Relaxed crystal structures

CaZnF4 (I41/a), relaxed in PBE0:
{"group": "I4_1/a", "origin": 2, "cell": {"a": 5.293, "c": 11.106}, "sites": [["Ca", "4a", 0, 0.25, 0.125], ["Zn", "4b", 0, 0.25, 0.625], ["F", "16f", 0.1754, 0.0124, 0.2879]]}

CaMgF4 (P21/c), relaxed in r2SCAN:
{"group": "P2_1/c", "cell": {"a": 7.469, "b": 5.338, "c": 7.489, "beta": 97.77}, "sites": [["Ca", "4e", 0.3402, 0.7783, 0.108], ["Mg", "4e", 0.1584, 0.2763, 0.3061], ["F", "4e", 0.1699, 0.1332, 0.0626], ["F", "4e", 0.0726, 0.6033, 0.1947], ["F", "4e", 0.3933, 0.4862, 0.3332], ["F", "4e", 0.3269, 0.995, 0.3799]]}

Cs4Ca3F10 (I4/mmm), relaxed in r2SCAN:
{"group": "I4/mmm", "cell": {"a": 4.508, "c": 32.918}, "sites": [["Cs", "4e", 0, 0, 0.2957], ["Cs", "4e", 0, 0, 0.4315], ["Ca", "2a", 0, 0, 0], ["Ca", "4e", 0, 0, 0.1377], ["F", "4c", 0, 0.5, 0], ["F", "4e", 0, 0, 0.0687], ["F", "4e", 0, 0, 0.2056], ["F", "8g", 0, 0.5, 0.1374]]}

Rb3Ca2F7 (I4/mmm), relaxed in r2SCAN:
{"group": "I4/mmm", "cell": {"a": 4.437, "c": 22.869}, "sites": [["Rb", "2a", 0, 0, 0], ["Rb", "4e", 0, 0, 0.186], ["Ca", "4e", 0, 0, 0.4021], ["F", "2b", 0, 0, 0.5], ["F", "4e", 0, 0, 0.3048], ["F", "8g", 0, 0.5, 0.0963]]}

Rb3Ca2F7 (P42/mnm), relaxed in r2SCAN:
{"group": "P4_2/mnm", "cell": {"a": 6.28, "c": 22.801}, "sites": [["Rb", "4f", 0.2487, 0.2487, 0], ["Rb", "8j", 0.2576, 0.2576, 0.1865], ["Ca", "8j", 0.2503, 0.2503, 0.4022], ["F", "4g", 0.7762, 0.2238, 0], ["F", "8j", 0.2248, 0.2248, 0.3051], ["F", "8h", 0, 0.5, 0.0961], ["F", "4e", 0, 0, 0.1061], ["F", "4e", 0, 0, 0.4125]]}
